Relaxed surfaces of HfSi7Ru8 (Pm-3m)

Miller indices refer to the conventional cell with roughly a = 5.9 Å. A slab's termination, or an adsorbate's site, needn't be the most stable one. Unless it was free, the lattice is the bulk crystal's, which may come from another functional.

A (110) slab (3 Hf, 24 Ru and 21 Si atoms), relaxed in r2SCAN with the first 24 atoms held:
48
Lattice="5.9094 0 0 0 8.3572 0 0 0 25.5032" pbc="T T F"
Ru 1.561 0 6.321
Ru 4.348 0 6.321
Si 0 2.054 6.329
Si 2.955 2.135 6.263
Si 2.955 6.223 6.263
Si 0 6.303 6.329
Ru 1.46 4.179 6.426
Ru 4.45 4.179 6.426
Si 2.955 0 8.325
Si 2.955 4.179 8.317
Hf 0 0 8.363
Si 0 4.179 8.358
Ru 1.526 2.154 8.451
Ru 4.384 2.154 8.451
Ru 1.526 6.203 8.451
Ru 4.384 6.203 8.451
Ru 1.517 4.179 10.429
Ru 4.392 4.179 10.429
Ru 1.517 0 10.542
Ru 4.392 0 10.542
Si 0 2.089 10.485
Si 2.955 2.089 10.485
Si 0 6.268 10.485
Si 2.955 6.268 10.485
Si 2.955 4.179 12.545
Si 0 0 12.582
Si 2.955 0 12.578
Ru 1.522 2.017 12.551
Ru 4.387 2.017 12.551
Hf 0 4.179 12.563
Ru 1.522 6.34 12.551
Ru 4.387 6.34 12.551
Ru 1.487 0 14.586
Ru 4.422 0 14.586
Si 2.955 2.088 14.643
Ru 1.542 4.179 14.621
Ru 4.367 4.179 14.621
Si 2.955 6.269 14.643
Si 0 2.098 14.719
Si 0 6.26 14.719
Ru 1.535 2.158 16.591
Ru 4.375 2.158 16.591
Ru 1.535 6.199 16.591
Ru 4.375 6.199 16.591
Si 0 4.179 16.658
Si 2.955 0 16.822
Si 2.955 4.179 16.816
Hf 0 0 16.966

A (110) slab (3 Hf, 24 Ru and 21 Si atoms), relaxed in r2SCAN with the first 24 atoms held:
48
Lattice="5.9094 0 0 0 8.3572 0 0 0 25.5032" pbc="T T F"
Hf 0 0 6.032
Si 2.955 0 6.181
Si 2.955 4.179 6.175
Si 0 4.179 6.329
Ru 1.535 2.155 6.399
Ru 4.375 2.155 6.399
Ru 1.535 6.203 6.399
Ru 4.375 6.203 6.399
Si 0 2.096 8.273
Si 2.955 2.088 8.347
Si 0 6.261 8.273
Si 2.955 6.269 8.347
Ru 1.487 0 8.412
Ru 4.423 0 8.412
Ru 1.539 4.179 8.361
Ru 4.37 4.179 8.361
Si 0 0 10.429
Si 2.955 0 10.429
Ru 1.517 2.033 10.429
Ru 4.392 2.033 10.429
Hf 0 4.179 10.429
Si 2.955 4.179 10.429
Ru 1.517 6.325 10.429
Ru 4.392 6.325 10.429
Ru 1.517 0 12.431
Ru 4.392 0 12.431
Si 0 2.087 12.513
Si 2.955 2.085 12.486
Si 0 6.27 12.513
Si 2.955 6.272 12.486
Ru 1.526 4.179 12.57
Ru 4.384 4.179 12.57
Ru 1.528 2.149 14.533
Ru 4.381 2.149 14.533
Ru 1.528 6.208 14.533
Ru 4.381 6.208 14.533
Hf 0 0 14.62
Si 0 4.179 14.628
Si 2.955 0 14.662
Si 2.955 4.179 14.671
Ru 1.46 4.179 16.556
Ru 4.45 4.179 16.556
Ru 1.561 0 16.664
Ru 4.349 0 16.664
Si 0 2.054 16.652
Si 2.955 2.135 16.726
Si 2.955 6.223 16.726
Si 0 6.304 16.652

A (110) slab with C added as an adsorbate (1 C, 6 Hf, 48 Ru and 42 Si atoms), relaxed in r2SCAN with the first 48 atoms held:
97
Lattice="5.9094 8.3572 0 -5.9094 8.3572 0 0 0 25.5032" pbc="T T F"
Si 0 2.054 6.329
Si -2.955 6.223 6.263
Si 2.955 6.223 6.263
Si 0 6.303 6.329
Ru -4.348 8.357 6.321
Ru -1.561 8.357 6.321
Ru 1.561 8.357 6.321
Ru 4.348 8.357 6.321
Si 0 10.411 6.329
Si -2.955 10.492 6.263
Si 2.955 10.492 6.263
Si 0 14.66 6.329
Ru -1.46 4.179 6.426
Ru 1.46 4.179 6.426
Ru -1.46 12.536 6.426
Ru 1.46 12.536 6.426
Si -2.955 4.179 8.317
Si 2.955 4.179 8.317
Si -2.955 8.357 8.325
Si 2.955 8.357 8.325
Hf 0 0 8.363
Si 0 4.179 8.358
Hf 0 8.357 8.363
Si 0 12.536 8.358
Ru -4.384 6.203 8.451
Ru -1.526 6.203 8.451
Ru 1.526 6.203 8.451
Ru 4.384 6.203 8.451
Ru -4.384 10.511 8.451
Ru -1.526 10.511 8.451
Ru 1.526 10.511 8.451
Ru 4.384 10.511 8.451
Ru -1.517 4.179 10.429
Ru 1.517 4.179 10.429
Ru -1.517 12.536 10.429
Ru 1.517 12.536 10.429
Si 0 2.089 10.485
Si -2.955 6.268 10.485
Si 0 6.268 10.485
Si 2.955 6.268 10.485
Ru -4.392 8.357 10.542
Ru -1.517 8.357 10.542
Ru 1.517 8.357 10.542
Ru 4.392 8.357 10.542
Si -2.955 10.447 10.485
Si 0 10.447 10.485
Si 2.955 10.447 10.485
Si 0 14.625 10.485
Si 2.954 4.179 12.531
Ru -4.384 6.333 12.547
Ru 4.388 6.334 12.538
Ru -1.522 10.381 12.538
Ru 1.525 10.382 12.547
Si -2.953 4.179 12.555
Hf 0 4.179 12.584
Ru -1.525 6.327 12.556
Ru 1.523 6.333 12.553
Si -2.956 8.356 12.576
Si -0.006 8.355 12.577
Si 2.954 8.358 12.576
Si 5.904 8.359 12.577
Ru -4.386 10.381 12.553
Ru 4.385 10.387 12.556
Hf 0.001 12.536 12.561
Ru 1.539 4.179 14.645
Si -2.984 6.282 14.628
Si 2.968 6.272 14.618
Ru -4.44 8.347 14.578
Ru 4.414 8.344 14.57
Ru -1.495 8.37 14.57
Ru 1.469 8.368 14.578
Si -2.942 10.442 14.618
Si 2.926 10.433 14.628
Ru -1.552 12.536 14.609
Ru 1.531 12.536 14.628
Si 0.013 2.085 14.727
Ru -1.551 4.179 14.658
Si 0.013 6.272 14.727
Si -0.013 10.447 14.697
Si -0.013 14.625 14.697
Ru 1.596 6.239 16.582
Ru -1.598 6.275 16.563
Ru 4.311 10.44 16.563
Ru -4.314 10.475 16.582
Ru -1.521 10.519 16.582
Ru 1.504 10.52 16.591
Ru -1.521 14.552 16.582
Ru 1.504 14.551 16.591
Si -0.05 12.536 16.664
Si -2.944 8.346 16.811
Si 2.965 8.369 16.811
C -1.379 4.179 16.902
Si 0.423 4.179 16.863
Si -2.909 12.536 16.885
Hf -0.02 8.334 16.959
Hf 5.889 8.38 16.959
Si 2.705 12.536 16.963

A (110) slab with C added as an adsorbate (1 C, 6 Hf, 48 Ru and 42 Si atoms), relaxed in r2SCAN with the first 48 atoms held:
97
Lattice="5.9094 8.3572 0 -5.9094 8.3572 0 0 0 25.5032" pbc="T T F"
Si 0 2.054 6.329
Si -2.955 6.223 6.263
Si 2.955 6.223 6.263
Si 0 6.303 6.329
Ru -4.348 8.357 6.321
Ru -1.561 8.357 6.321
Ru 1.561 8.357 6.321
Ru 4.348 8.357 6.321
Si 0 10.411 6.329
Si -2.955 10.492 6.263
Si 2.955 10.492 6.263
Si 0 14.66 6.329
Ru -1.46 4.179 6.426
Ru 1.46 4.179 6.426
Ru -1.46 12.536 6.426
Ru 1.46 12.536 6.426
Si -2.955 4.179 8.317
Si 2.955 4.179 8.317
Si -2.955 8.357 8.325
Si 2.955 8.357 8.325
Hf 0 0 8.363
Si 0 4.179 8.358
Hf 0 8.357 8.363
Si 0 12.536 8.358
Ru -4.384 6.203 8.451
Ru -1.526 6.203 8.451
Ru 1.526 6.203 8.451
Ru 4.384 6.203 8.451
Ru -4.384 10.511 8.451
Ru -1.526 10.511 8.451
Ru 1.526 10.511 8.451
Ru 4.384 10.511 8.451
Ru -1.517 4.179 10.429
Ru 1.517 4.179 10.429
Ru -1.517 12.536 10.429
Ru 1.517 12.536 10.429
Si 0 2.089 10.485
Si -2.955 6.268 10.485
Si 0 6.268 10.485
Si 2.955 6.268 10.485
Ru -4.392 8.357 10.542
Ru -1.517 8.357 10.542
Ru 1.517 8.357 10.542
Ru 4.392 8.357 10.542
Si -2.955 10.447 10.485
Si 0 10.447 10.485
Si 2.955 10.447 10.485
Si 0 14.625 10.485
Si -2.955 4.18 12.539
Si 2.955 4.18 12.539
Ru -4.391 6.333 12.537
Ru -1.517 6.342 12.543
Ru 1.517 6.342 12.543
Ru 4.391 6.333 12.537
Hf 0 4.184 12.574
Si -2.953 8.349 12.582
Si 0 8.341 12.583
Si 2.953 8.349 12.582
Ru -1.511 10.343 12.59
Ru 1.511 10.343 12.59
Ru -4.382 10.391 12.566
Ru 4.382 10.391 12.566
Hf 0 12.524 12.557
Si 0 16.71 12.566
Si -2.991 6.273 14.605
Si 2.991 6.273 14.605
Ru -1.492 8.282 14.646
Ru 1.492 8.282 14.646
Ru -4.425 8.353 14.579
Ru 4.425 8.353 14.579
Si -2.954 10.447 14.625
Si 2.954 10.447 14.625
Ru -1.541 12.54 14.612
Ru 1.541 12.54 14.612
Si 0 2.063 14.699
Ru -1.55 4.256 14.654
Ru 1.55 4.256 14.654
Si 0 6.268 14.705
Si 0 10.466 14.721
Si 0 14.615 14.703
Si 0 4.018 16.612
Ru -4.342 6.197 16.582
Ru 4.342 6.197 16.582
Ru -4.363 10.508 16.567
Ru -1.56 10.538 16.576
Ru 1.56 10.538 16.576
Ru 4.363 10.508 16.567
Si 0 12.534 16.642
Ru -1.414 6.124 16.768
Ru 1.414 6.124 16.768
Si -2.97 8.363 16.779
Si 2.97 8.363 16.779
Si -2.949 12.527 16.868
Si 2.949 12.527 16.868
Hf 0 8.485 17.015
Hf 0 16.7 16.956
C 0 6.386 17.974

A (110) slab with C added as an adsorbate (1 C, 6 Hf, 48 Ru and 42 Si atoms), relaxed in r2SCAN with the first 48 atoms held:
97
Lattice="5.9094 8.3572 0 -5.9094 8.3572 0 0 0 25.5032" pbc="T T F"
Si 0 2.054 6.329
Si -2.955 6.223 6.263
Si 2.955 6.223 6.263
Si 0 6.303 6.329
Ru -4.348 8.357 6.321
Ru -1.561 8.357 6.321
Ru 1.561 8.357 6.321
Ru 4.348 8.357 6.321
Si 0 10.411 6.329
Si -2.955 10.492 6.263
Si 2.955 10.492 6.263
Si 0 14.66 6.329
Ru -1.46 4.179 6.426
Ru 1.46 4.179 6.426
Ru -1.46 12.536 6.426
Ru 1.46 12.536 6.426
Si -2.955 4.179 8.317
Si 2.955 4.179 8.317
Si -2.955 8.357 8.325
Si 2.955 8.357 8.325
Hf 0 0 8.363
Si 0 4.179 8.358
Hf 0 8.357 8.363
Si 0 12.536 8.358
Ru -4.384 6.203 8.451
Ru -1.526 6.203 8.451
Ru 1.526 6.203 8.451
Ru 4.384 6.203 8.451
Ru -4.384 10.511 8.451
Ru -1.526 10.511 8.451
Ru 1.526 10.511 8.451
Ru 4.384 10.511 8.451
Ru -1.517 4.179 10.429
Ru 1.517 4.179 10.429
Ru -1.517 12.536 10.429
Ru 1.517 12.536 10.429
Si 0 2.089 10.485
Si -2.955 6.268 10.485
Si 0 6.268 10.485
Si 2.955 6.268 10.485
Ru -4.392 8.357 10.542
Ru -1.517 8.357 10.542
Ru 1.517 8.357 10.542
Ru 4.392 8.357 10.542
Si -2.955 10.447 10.485
Si 0 10.447 10.485
Si 2.955 10.447 10.485
Si 0 14.625 10.485
Si -2.955 4.189 12.539
Ru 1.533 6.328 12.542
Ru 1.533 10.386 12.542
Si -2.955 12.525 12.539
Hf 0 4.171 12.561
Ru -4.379 6.349 12.555
Ru -1.509 6.353 12.556
Ru 4.403 6.36 12.561
Si -2.964 8.357 12.619
Si 0 8.357 12.563
Si 2.955 8.357 12.576
Si 5.907 8.357 12.6
Ru -4.379 10.365 12.555
Ru -1.509 10.361 12.556
Ru 4.403 10.355 12.561
Hf 0 12.543 12.561
Ru 1.546 4.147 14.614
Ru -1.55 4.186 14.597
Si 2.937 6.261 14.616
Ru -4.468 8.357 14.615
Ru -1.486 8.357 14.612
Ru 1.462 8.357 14.562
Ru 4.381 8.357 14.638
Si 2.937 10.454 14.616
Ru -1.55 12.528 14.597
Ru 1.546 12.567 14.614
Si -0.044 2.106 14.722
Si -0.003 6.245 14.698
Si -2.945 6.28 14.666
Si -2.945 10.434 14.666
Si -0.003 10.469 14.698
Si -0.044 14.608 14.722
Ru 1.481 2.12 16.575
Ru 4.308 6.134 16.593
Ru -1.493 6.155 16.592
Ru 1.523 6.177 16.562
Ru 1.523 10.538 16.562
Ru -1.493 10.559 16.592
Ru 4.308 10.58 16.593
Ru 1.481 14.594 16.575
Si 0.039 4.136 16.653
Si 0.039 12.578 16.653
Si 2.859 4.118 16.821
Si 2.867 8.357 16.76
Si 2.859 12.596 16.821
C -4.233 8.357 16.892
Si -2.461 8.357 16.973
Hf 0.142 8.357 17.002
Hf 5.544 8.357 17.174

A (110) slab with O added as an adsorbate (6 Hf, 1 O, 48 Ru and 42 Si atoms), relaxed in r2SCAN with the first 48 atoms held:
97
Lattice="5.9094 8.3572 0 -5.9094 8.3572 0 0 0 25.5032" pbc="T T F"
Si 0 2.054 6.329
Si -2.955 6.223 6.263
Si 2.955 6.223 6.263
Si 0 6.303 6.329
Ru -4.348 8.357 6.321
Ru -1.561 8.357 6.321
Ru 1.561 8.357 6.321
Ru 4.348 8.357 6.321
Si 0 10.411 6.329
Si -2.955 10.492 6.263
Si 2.955 10.492 6.263
Si 0 14.66 6.329
Ru -1.46 4.179 6.426
Ru 1.46 4.179 6.426
Ru -1.46 12.536 6.426
Ru 1.46 12.536 6.426
Si -2.955 4.179 8.317
Si 2.955 4.179 8.317
Si -2.955 8.357 8.325
Si 2.955 8.357 8.325
Hf 0 0 8.363
Si 0 4.179 8.358
Hf 0 8.357 8.363
Si 0 12.536 8.358
Ru -4.384 6.203 8.451
Ru -1.526 6.203 8.451
Ru 1.526 6.203 8.451
Ru 4.384 6.203 8.451
Ru -4.384 10.511 8.451
Ru -1.526 10.511 8.451
Ru 1.526 10.511 8.451
Ru 4.384 10.511 8.451
Ru -1.517 4.179 10.429
Ru 1.517 4.179 10.429
Ru -1.517 12.536 10.429
Ru 1.517 12.536 10.429
Si 0 2.089 10.485
Si -2.955 6.268 10.485
Si 0 6.268 10.485
Si 2.955 6.268 10.485
Ru -4.392 8.357 10.542
Ru -1.517 8.357 10.542
Ru 1.517 8.357 10.542
Ru 4.392 8.357 10.542
Si -2.955 10.447 10.485
Si 0 10.447 10.485
Si 2.955 10.447 10.485
Si 0 14.625 10.485
Si -2.954 4.177 12.544
Si 2.951 4.18 12.541
Ru -1.568 6.317 12.533
Ru 4.353 6.322 12.541
Ru -1.572 10.398 12.537
Ru 1.485 10.359 12.55
Ru 4.352 10.394 12.546
Hf -0.001 4.178 12.566
Ru -4.434 6.372 12.576
Ru 1.487 6.356 12.556
Si -2.96 8.357 12.596
Si 0.004 8.358 12.564
Si 2.958 8.358 12.581
Si 5.905 8.356 12.577
Ru -4.437 10.341 12.574
Hf -0.002 12.537 12.561
Ru -1.406 8.355 14.532
Ru -1.514 4.194 14.636
Ru 1.572 4.176 14.606
Si -2.961 6.277 14.646
Si 2.954 6.274 14.638
Ru 1.557 8.363 14.613
Ru 4.478 8.353 14.552
Si 2.956 10.449 14.638
Ru -1.52 12.527 14.624
Ru 1.573 12.531 14.585
Si -0.004 2.094 14.721
Si 0.006 6.264 14.709
Ru -4.342 8.361 14.679
Si -2.97 10.444 14.652
Si 0.009 10.448 14.697
Si -0.01 14.628 14.716
Ru 1.484 2.257 16.607
Ru -1.565 6.237 16.585
Ru 1.512 6.184 16.591
Ru 4.356 6.197 16.584
Ru -1.546 10.482 16.564
Ru 4.363 10.496 16.577
Ru 1.507 10.551 16.591
Ru 1.484 14.427 16.588
Si -0.04 4.207 16.667
Si -0.067 12.511 16.667
Si -2.895 4.161 16.832
Si 2.959 8.359 16.795
Si -2.928 12.545 16.806
Si -2.957 8.355 16.928
Hf 0.006 8.356 16.938
Hf -5.907 8.354 17.036
O -4.195 8.78 18.048

A (110) slab with O added as an adsorbate (6 Hf, 1 O, 48 Ru and 42 Si atoms), relaxed in r2SCAN with the first 48 atoms held:
97
Lattice="5.9094 8.3572 0 -5.9094 8.3572 0 0 0 25.5032" pbc="T T F"
Si 0 2.054 6.329
Si -2.955 6.223 6.263
Si 2.955 6.223 6.263
Si 0 6.303 6.329
Ru -4.348 8.357 6.321
Ru -1.561 8.357 6.321
Ru 1.561 8.357 6.321
Ru 4.348 8.357 6.321
Si 0 10.411 6.329
Si -2.955 10.492 6.263
Si 2.955 10.492 6.263
Si 0 14.66 6.329
Ru -1.46 4.179 6.426
Ru 1.46 4.179 6.426
Ru -1.46 12.536 6.426
Ru 1.46 12.536 6.426
Si -2.955 4.179 8.317
Si 2.955 4.179 8.317
Si -2.955 8.357 8.325
Si 2.955 8.357 8.325
Hf 0 0 8.363
Si 0 4.179 8.358
Hf 0 8.357 8.363
Si 0 12.536 8.358
Ru -4.384 6.203 8.451
Ru -1.526 6.203 8.451
Ru 1.526 6.203 8.451
Ru 4.384 6.203 8.451
Ru -4.384 10.511 8.451
Ru -1.526 10.511 8.451
Ru 1.526 10.511 8.451
Ru 4.384 10.511 8.451
Ru -1.517 4.179 10.429
Ru 1.517 4.179 10.429
Ru -1.517 12.536 10.429
Ru 1.517 12.536 10.429
Si 0 2.089 10.485
Si -2.955 6.268 10.485
Si 0 6.268 10.485
Si 2.955 6.268 10.485
Ru -4.392 8.357 10.542
Ru -1.517 8.357 10.542
Ru 1.517 8.357 10.542
Ru 4.392 8.357 10.542
Si -2.955 10.447 10.485
Si 0 10.447 10.485
Si 2.955 10.447 10.485
Si 0 14.625 10.485
Ru -1.529 10.379 12.537
Ru 1.529 10.379 12.537
Si -2.952 12.533 12.542
Si 2.952 12.533 12.542
Si 0 0.004 12.575
Hf 0 4.179 12.568
Ru -4.393 6.349 12.565
Ru -1.524 6.338 12.562
Ru 1.524 6.338 12.562
Ru 4.393 6.349 12.565
Si -2.958 8.362 12.58
Si 0 8.368 12.566
Si 2.958 8.362 12.58
Ru -4.396 10.372 12.551
Ru 4.396 10.372 12.551
Hf 0 12.536 12.558
Ru -1.557 4.152 14.628
Ru 1.557 4.152 14.628
Si -2.961 6.265 14.631
Si 2.961 6.265 14.631
Ru -4.423 8.371 14.605
Ru -1.487 8.38 14.582
Ru 1.487 8.38 14.582
Ru 4.423 8.371 14.605
Ru -1.534 12.516 14.61
Ru 1.534 12.516 14.61
Si 0 2.096 14.693
Si 0 6.283 14.699
Si -2.971 10.44 14.653
Si 2.971 10.44 14.653
Si 0 10.457 14.708
Si 0 14.596 14.728
Si 0 4.321 16.629
Ru -4.342 6.143 16.587
Ru 4.342 6.143 16.587
Ru -1.537 6.225 16.569
Ru 1.537 6.225 16.569
Ru -1.566 10.535 16.59
Ru 1.566 10.535 16.59
Si 0 12.544 16.636
Ru -1.419 2.222 16.663
Ru 1.419 2.222 16.663
Si -2.954 8.356 16.752
Si 2.954 8.356 16.752
Si -2.892 4.173 16.859
Si 2.892 4.173 16.859
Hf 0 8.389 16.937
Hf 0 16.624 17
O 0 1.508 18.116
